Relaxed structures: Pnma MgB4(100) on F-43m InAs(111)A

2 cells of MgB4(100) on 4 of InAs(111)A, with [01-1] along [10-1]; the film is strained by +0.9% and −1.7% in the plane and −0.5% along its normal. The learned potential PET-MAD placed the film on the substrate, for up to three pairs of terminations. DFT then relaxed up to 6 Å on each side of the interface, with the rest of the substrate held and the rest of the film rigid, and the same atoms of each slab alone.

The interface (28 As, 128 B, 28 In and 32 Mg atoms), relaxed in r2SCAN+rVV10:
216
Lattice="8.6093 0 0 -4.3047 7.4559 0 0 0 60.48" pbc="T T F"
In 0.003 7.455 7.442
As 0 2.475 8.472
As 2.045 6.272 8.948
As 4.303 2.349 8.95
As -2.032 6.274 8.951
In 0.004 0.141 9.647
In -2.024 3.646 9.645
In 2.021 3.648 9.649
In 0.009 7.454 10.291
As -2.154 3.729 12.346
As 2.155 3.73 12.348
As 4.305 7.451 12.347
As 4.305 0.002 12.78
In 2.152 1.243 13.306
In 6.457 1.243 13.306
In 0 4.971 13.306
In 4.305 4.971 13.306
As 2.152 1.243 15.942
As 6.457 1.243 15.942
As 0 4.971 15.942
As 4.305 4.971 15.942
In 0 2.485 16.821
In 4.305 2.485 16.821
In -2.152 6.213 16.821
In 2.152 6.213 16.821
As 0 2.485 19.457
As 4.305 2.485 19.457
As -2.152 6.213 19.457
As 2.152 6.213 19.457
In 0 0 20.335
In 4.305 0 20.335
In -2.152 3.728 20.335
In 2.152 3.728 20.335
As 0 0 22.971
As 4.305 0 22.971
As -2.152 3.728 22.971
As 2.152 3.728 22.971
In 2.152 1.243 23.85
In 6.457 1.243 23.85
In 0 4.971 23.85
In 4.305 4.971 23.85
As 2.156 1.233 26.477
As 6.476 1.229 26.475
As -0.042 4.993 26.5
As 4.314 4.971 26.478
In 0.012 2.497 27.34
In 4.321 2.475 27.32
In 2.146 6.193 27.342
In -2.182 6.23 27.473
As 4.394 2.434 29.944
As -0.027 2.271 30.009
As 2.329 6.341 30.011
As -2.553 6.446 30.074
In 2.151 3.726 30.451
In -2.055 3.913 30.519
In -0.108 7.277 30.517
Mg -0.02 2.317 32.615
Mg 2.274 6.293 32.617
B 3.156 0.637 32.916
B 5.316 4.379 32.916
B 1.545 0.561 32.993
B 2.375 2.053 32.955
B 3.699 4.347 32.956
B 4.576 5.811 32.993
B -1.876 3.549 33.358
B 2.258 3.649 33.403
B 0.278 7.28 33.359
B -4.178 7.366 33.498
Mg 4.386 2.421 34.07
B -0.615 4.358 34.146
B 0.21 5.783 34.145
B 5.823 0.643 34.17
B 6.645 2.066 34.168
Mg -2.059 6.143 34.203
B 7.568 0.584 34.504
B 1.124 4.304 34.479
Mg 1.512 1.596 35.22
B -1.79 3.511 35.192
Mg 3.661 5.318 35.22
B 0.353 7.223 35.192
B -0.012 3.437 35.54
B 1.308 5.722 35.54
B -0.851 2.003 35.553
B 2.129 7.167 35.552
B 3.386 0.503 36.066
B 5.541 4.237 36.066
B 7.705 0.506 36.334
B 1.258 4.228 36.321
B 3.453 2 36.82
B 4.279 3.428 36.819
B -3.003 5.729 36.827
B -2.178 7.155 36.826
Mg 5.756 1.633 37.179
Mg -0.69 5.355 37.183
B 2.521 3.493 37.253
B -3.938 7.222 37.257
B 3.329 0.539 37.849
Mg 0.041 2.455 37.824
B 5.482 4.267 37.849
Mg 2.194 6.183 37.824
B 1.564 0.606 38.285
B 2.377 2.037 38.281
B 3.717 4.333 38.285
B 4.529 5.765 38.281
B -1.843 3.53 38.755
B 0.309 7.258 38.755
B 2.46 3.527 39.075
B -3.997 7.255 39.075
B 5.869 0.611 39.544
B 6.685 2.041 39.545
B -0.588 4.339 39.544
B 0.228 5.769 39.545
B 7.635 0.54 39.981
Mg 4.346 2.457 40.008
B 1.178 4.268 39.981
Mg -2.111 6.185 40.008
Mg 1.48 1.593 40.544
Mg 3.633 5.321 40.544
B -1.804 3.509 40.566
B 0.349 7.237 40.566
B -0.857 2.009 41.001
B -0.036 3.437 40.998
B 1.295 5.737 41.001
B 2.116 7.165 40.998
B 3.372 0.514 41.479
B 5.524 4.242 41.479
B 7.676 0.517 41.79
B 1.219 4.245 41.79
B 3.446 2.006 42.266
B 4.267 3.434 42.268
B -3.011 5.734 42.266
B -2.19 7.162 42.268
Mg 5.785 1.59 42.721
B 2.501 3.506 42.703
Mg -0.672 5.318 42.721
B -3.956 7.234 42.703
B 3.329 0.539 43.289
Mg 0.041 2.455 43.264
B 5.482 4.267 43.289
Mg 2.194 6.183 43.264
B 1.564 0.606 43.725
B 2.377 2.037 43.722
B 3.717 4.333 43.725
B 4.529 5.765 43.722
B -1.843 3.53 44.196
B 0.309 7.258 44.196
B 2.46 3.527 44.515
B -3.997 7.255 44.515
B 5.869 0.611 44.985
B 6.685 2.041 44.986
B -0.588 4.339 44.985
B 0.228 5.769 44.986
B 7.635 0.54 45.422
Mg 4.346 2.457 45.449
B 1.178 4.268 45.422
Mg -2.111 6.185 45.449
Mg 1.48 1.593 45.985
B -1.804 3.509 46.006
Mg 3.633 5.321 45.985
B 0.349 7.237 46.006
B -0.857 2.009 46.442
B -0.036 3.437 46.438
B 1.295 5.737 46.442
B 2.116 7.165 46.438
B 3.372 0.514 46.92
B 5.524 4.242 46.92
B 7.676 0.517 47.231
B 1.219 4.245 47.231
B 3.446 2.006 47.707
B 4.267 3.434 47.709
B -3.011 5.734 47.707
B -2.19 7.162 47.709
B 2.501 3.506 48.143
B -3.956 7.234 48.143
Mg 5.785 1.59 48.162
Mg -0.672 5.318 48.162
B 3.329 0.539 48.73
Mg 0.041 2.455 48.705
B 5.482 4.267 48.73
Mg 2.194 6.183 48.705
B 1.552 0.618 49.175
B 2.373 2.039 49.174
B 3.705 4.346 49.175
B 4.526 5.767 49.174
B -1.877 3.544 49.682
B 0.275 7.272 49.682
B 2.43 3.544 49.904
B -4.027 7.272 49.904
B 6.675 2.049 50.449
B 0.218 5.777 50.449
B 5.848 0.616 50.451
B -0.61 4.344 50.451
B 7.624 0.548 50.759
Mg 4.291 2.477 50.765
B 1.167 4.276 50.759
Mg -2.166 6.205 50.765
B -1.731 3.461 51.538
B 0.421 7.189 51.538
Mg 1.507 1.594 51.833
B -0.787 1.97 51.831
B 0.034 3.391 51.83
Mg 3.66 5.322 51.833
B 1.365 5.698 51.831
B 2.186 7.119 51.83
B 3.556 0.41 52.591
B 7.762 0.467 52.594
B 5.709 4.138 52.591
B 1.305 4.195 52.594
B 3.512 1.986 53.046
B 4.32 3.392 53.044
B -2.946 5.714 53.046
B -2.137 7.12 53.044
Mg 5.791 1.611 53.059
B 2.7 3.388 53.079
Mg -0.666 5.339 53.059
B -3.757 7.116 53.079

The strained slab of Pnma MgB4(100) alone (128 B and 32 Mg atoms), relaxed in r2SCAN+rVV10:
160
Lattice="8.6093 0 0 -4.3047 7.4559 0 0 0 33.6" pbc="T T F"
B 3.166 0.633 6.649
Mg 0.056 2.43 6.637
B 5.319 4.362 6.649
Mg 2.208 6.158 6.637
B 1.541 0.581 6.667
B 2.398 2.066 6.666
B 3.694 4.311 6.665
B 4.552 5.795 6.667
B -1.886 3.551 7.198
B 2.28 3.631 7.197
B 0.266 7.279 7.198
B -4.178 7.359 7.199
Mg 4.439 2.385 7.726
Mg -2.021 6.114 7.739
B 5.844 0.624 7.989
B 6.667 2.048 7.988
B -0.613 4.352 7.989
B 0.21 5.776 7.988
B 7.605 0.557 8.277
B 1.148 4.285 8.276
Mg 1.585 1.544 9.04
B -1.757 3.476 9.017
Mg 3.735 5.267 9.04
B 0.395 7.203 9.017
B -0.802 1.967 9.348
B 0.027 3.405 9.347
B 1.35 5.695 9.348
B 2.18 7.133 9.347
B 3.429 0.476 9.885
B 5.581 4.204 9.885
B 7.762 0.467 10.117
B 1.305 4.195 10.117
B 3.493 1.972 10.639
B 4.318 3.397 10.637
B -2.964 5.7 10.638
B -2.139 7.125 10.637
Mg 5.795 1.604 10.959
Mg -0.661 5.332 10.96
B 2.562 3.463 11.058
B -3.896 7.191 11.058
Mg 0.076 2.429 11.632
Mg 2.229 6.157 11.632
B 3.364 0.513 11.657
B 5.517 4.241 11.657
B 1.599 0.579 12.093
B 2.412 2.011 12.089
B 3.751 4.307 12.093
B 4.564 5.739 12.089
B -1.809 3.504 12.563
B 0.344 7.232 12.563
B 2.495 3.501 12.883
B -3.962 7.229 12.883
B 5.903 0.585 13.353
B 6.72 2.015 13.353
B -0.554 4.313 13.353
B 0.263 5.743 13.353
B 7.67 0.514 13.789
Mg 4.381 2.431 13.816
B 1.213 4.242 13.789
Mg -2.076 6.159 13.816
Mg 1.515 1.567 14.352
B -1.769 3.483 14.374
Mg 3.667 5.295 14.352
B 0.383 7.211 14.374
B -0.823 1.983 14.809
B -0.002 3.411 14.806
B 1.33 5.711 14.809
B 2.151 7.139 14.806
B 3.406 0.488 15.287
B 5.559 4.216 15.287
B 7.711 0.491 15.598
B 1.254 4.219 15.598
B 3.481 1.98 16.075
B 4.302 3.408 16.076
B -2.976 5.708 16.075
B -2.155 7.136 16.076
Mg 5.82 1.564 16.529
B 2.536 3.48 16.511
Mg -0.637 5.292 16.529
B -3.921 7.208 16.511
B 3.364 0.513 17.097
Mg 0.076 2.429 17.073
B 5.517 4.241 17.097
Mg 2.229 6.157 17.073
B 1.599 0.579 17.533
B 2.412 2.011 17.53
B 3.751 4.307 17.533
B 4.564 5.739 17.53
B -1.809 3.504 18.004
B 0.344 7.232 18.004
B 2.495 3.501 18.323
B -3.962 7.229 18.323
B 5.903 0.585 18.793
B 6.72 2.015 18.794
B -0.554 4.313 18.793
B 0.263 5.743 18.794
B 7.67 0.514 19.23
B 1.213 4.242 19.23
Mg 4.381 2.431 19.257
Mg -2.076 6.159 19.257
Mg 1.515 1.567 19.793
B -1.769 3.483 19.814
Mg 3.667 5.295 19.793
B 0.383 7.211 19.814
B -0.823 1.983 20.25
B -0.002 3.411 20.246
B 1.33 5.711 20.25
B 2.151 7.139 20.246
B 3.406 0.488 20.728
B 5.559 4.216 20.728
B 7.711 0.491 21.039
B 1.254 4.219 21.039
B 3.481 1.98 21.515
B 4.302 3.408 21.517
B -2.976 5.708 21.515
B -2.155 7.136 21.517
Mg 5.82 1.564 21.97
B 2.536 3.48 21.951
Mg -0.637 5.292 21.97
B -3.921 7.208 21.951
B 3.364 0.513 22.538
Mg 0.076 2.429 22.513
B 5.517 4.241 22.538
Mg 2.229 6.157 22.513
B 1.587 0.592 22.983
B 2.408 2.013 22.983
B 3.74 4.32 22.983
B 4.561 5.741 22.983
B -1.842 3.518 23.49
B 0.31 7.246 23.49
B 2.465 3.517 23.713
B -3.992 7.245 23.713
B 5.882 0.59 24.259
B 6.71 2.023 24.257
B -0.575 4.318 24.259
B 0.253 5.75 24.257
B 7.659 0.522 24.567
Mg 4.326 2.451 24.573
B 1.202 4.25 24.567
Mg -2.131 6.179 24.573
B -1.696 3.435 25.346
B 0.456 7.163 25.346
Mg 1.542 1.568 25.641
B -0.752 1.944 25.639
B 0.069 3.365 25.638
Mg 3.694 5.296 25.641
B 1.4 5.672 25.639
B 2.221 7.093 25.638
B 3.591 0.384 26.399
B 7.797 0.441 26.402
B 5.744 4.112 26.399
B 1.34 4.169 26.402
Mg 5.826 1.585 26.867
B 3.546 1.96 26.854
B 2.735 3.362 26.887
B 4.355 3.366 26.852
Mg -0.631 5.313 26.867
B -2.911 5.688 26.854
B -3.722 7.09 26.887
B -2.102 7.094 26.852

The interface (28 As, 128 B, 28 In and 32 Mg atoms), relaxed in r2SCAN+rVV10:
216
Lattice="8.6093 0 0 -4.3047 7.4559 0 0 0 60.48" pbc="T T F"
As 4.307 2.415 7.245
As -2.089 6.244 7.244
As 2.097 6.245 7.244
In 2.574 3.971 8.421
In 6.053 3.959 8.413
In 4.309 6.977 8.412
In 0.003 7.455 8.409
As 0 0.017 11.004
As -2.137 3.715 11.008
As 2.136 3.714 11.01
As 0 7.451 11.039
In 2.167 1.229 11.893
In 6.443 1.23 11.893
In -0.002 4.984 11.893
In 4.304 4.97 11.903
As 2.152 1.243 14.528
As 6.457 1.243 14.528
As 0 4.971 14.528
As 4.305 4.971 14.528
In 0 2.485 15.407
In 4.305 2.485 15.407
In -2.152 6.213 15.407
In 2.152 6.213 15.407
As 0 2.485 18.043
As 4.305 2.485 18.043
As -2.152 6.213 18.043
As 2.152 6.213 18.043
In 0 0 18.922
In 4.305 0 18.922
In -2.152 3.728 18.922
In 2.152 3.728 18.922
As 0 0 21.558
As 4.305 0 21.558
As -2.152 3.728 21.558
As 2.152 3.728 21.558
In 2.152 1.243 22.436
In 6.457 1.243 22.436
In 0 4.971 22.436
In 4.305 4.971 22.436
As 2.152 1.243 25.073
As 6.457 1.243 25.073
As 0 4.971 25.073
As 4.305 4.971 25.073
In -0.007 2.484 25.933
In 2.15 6.22 25.934
In 4.317 2.478 25.965
In -2.15 6.212 25.994
As 4.285 2.492 28.588
As -0.199 2.565 28.57
As 1.981 6.34 28.572
As -2.089 6.172 28.675
In 8.601 0.001 28.979
In 2.055 3.78 29.084
In 4.197 0.129 29.86
In 6.288 3.75 29.859
As 2.5 3.517 31.694
Mg -1.639 3.304 32.624
Mg 0.616 7.209 32.623
B 0.068 1.602 32.825
B 1.76 1.703 32.767
B 3.701 5.063 32.766
B 2.942 6.579 32.825
Mg -3.351 6.894 32.957
B 0.753 3.068 33.09
B 2.014 5.253 33.087
B 7.355 0.713 33.421
B 2.995 0.78 33.526
B 5.117 4.455 33.526
B 0.685 4.564 33.759
B 4.276 1.541 34.276
B 5.099 2.965 34.276
B -2.276 5.318 34.335
B -1.447 6.751 34.334
B 6.074 1.453 34.546
Mg 2.761 3.363 34.645
B -0.51 5.254 34.653
Mg -0.147 2.218 35.235
Mg 2.296 6.452 35.233
B 3.116 0.715 35.364
B 5.233 4.382 35.364
B 4.9 0.608 35.655
B 6.219 2.892 35.656
B -1.599 4.346 35.684
B -0.267 6.652 35.684
B 1.827 1.442 36.216
B 3.955 5.128 36.216
B 6.163 1.402 36.443
B -0.325 5.148 36.463
B 0.568 0.611 36.985
B 1.872 2.922 36.994
B 2.697 4.346 36.994
B 4.043 6.633 36.986
Mg -2.279 6.279 37.183
Mg 4.209 2.534 37.328
B 7.416 0.674 37.382
B 0.934 4.416 37.399
B 1.756 1.455 37.992
Mg -1.532 3.371 37.967
B 3.908 5.183 37.992
Mg 0.62 7.099 37.967
B -0.01 1.522 38.428
B 0.803 2.953 38.424
B 2.143 5.25 38.428
B 2.956 6.681 38.424
B 3.04 0.718 38.898
B 5.192 4.446 38.898
B 7.343 0.715 39.218
B 0.886 4.443 39.218
B 4.295 1.527 39.688
B 5.111 2.957 39.688
B -2.162 5.255 39.688
B -1.346 6.685 39.688
B 6.062 1.456 40.124
B -0.395 5.184 40.124
Mg 2.773 3.373 40.151
Mg -3.684 7.101 40.151
B 3.08 0.697 40.709
Mg -0.093 2.509 40.687
B 5.232 4.425 40.709
Mg 2.059 6.237 40.687
B 4.847 0.625 41.141
B 6.178 2.925 41.144
B -1.61 4.353 41.141
B -0.279 6.653 41.144
B 1.798 1.43 41.622
B 3.95 5.158 41.622
B 6.103 1.433 41.933
B -0.355 5.161 41.933
B 0.541 0.622 42.411
B 1.873 2.922 42.41
B 2.694 4.35 42.411
B 4.025 6.65 42.41
B 7.384 0.694 42.846
B 0.927 4.422 42.846
Mg 4.211 2.506 42.864
Mg -2.246 6.234 42.864
B 1.756 1.455 43.432
Mg -1.532 3.371 43.408
B 3.908 5.183 43.432
Mg 0.62 7.099 43.408
B -0.01 1.522 43.868
B 0.803 2.953 43.865
B 2.143 5.25 43.868
B 2.956 6.681 43.865
B 3.04 0.718 44.339
B 5.192 4.446 44.339
B 7.343 0.715 44.658
B 0.886 4.443 44.658
B 4.295 1.527 45.128
B 5.111 2.957 45.129
B -2.162 5.255 45.128
B -1.346 6.685 45.129
B 6.062 1.456 45.565
Mg 2.773 3.373 45.592
B -0.395 5.184 45.565
Mg -3.684 7.101 45.592
B 3.08 0.697 46.15
Mg -0.093 2.509 46.128
B 5.232 4.425 46.15
Mg 2.059 6.237 46.128
B 4.847 0.625 46.581
B 6.178 2.925 46.585
B -1.61 4.353 46.581
B -0.279 6.653 46.585
B 1.798 1.43 47.063
B 3.95 5.158 47.063
B 6.103 1.433 47.374
B -0.355 5.161 47.374
B 0.541 0.622 47.852
B 1.873 2.922 47.85
B 2.694 4.35 47.852
B 4.025 6.65 47.85
B 7.384 0.694 48.286
Mg 4.211 2.506 48.305
B 0.927 4.422 48.286
Mg -2.246 6.234 48.305
Mg -1.532 3.371 48.848
Mg 0.62 7.099 48.848
B 1.756 1.455 48.873
B 3.908 5.183 48.873
B -0.021 1.534 49.318
B 0.8 2.955 49.318
B 2.131 5.262 49.318
B 2.952 6.683 49.318
B 3.006 0.732 49.825
B 5.158 4.46 49.825
B 7.313 0.732 50.048
B 0.856 4.46 50.048
B 4.274 1.532 50.594
B 5.101 2.965 50.592
B -2.183 5.26 50.594
B -1.356 6.693 50.592
B 6.05 1.464 50.903
Mg 2.717 3.393 50.908
B -0.407 5.192 50.903
Mg -3.74 7.121 50.908
B 3.152 0.649 51.681
B 5.304 4.377 51.681
B 4.917 0.579 51.973
Mg -0.066 2.51 51.976
B 6.248 2.886 51.974
B -1.54 4.307 51.973
Mg 2.086 6.238 51.976
B -0.208 6.614 51.974
B 1.983 1.326 52.734
B 6.188 1.383 52.737
B -0.269 5.111 52.737
B 4.135 5.054 52.734
B 0.594 0.58 53.187
B 7.583 0.576 53.222
Mg 4.218 2.527 53.202
B 1.938 2.902 53.189
B 1.126 4.304 53.222
B 2.746 4.308 53.187
Mg -2.239 6.255 53.202
B 4.09 6.63 53.189
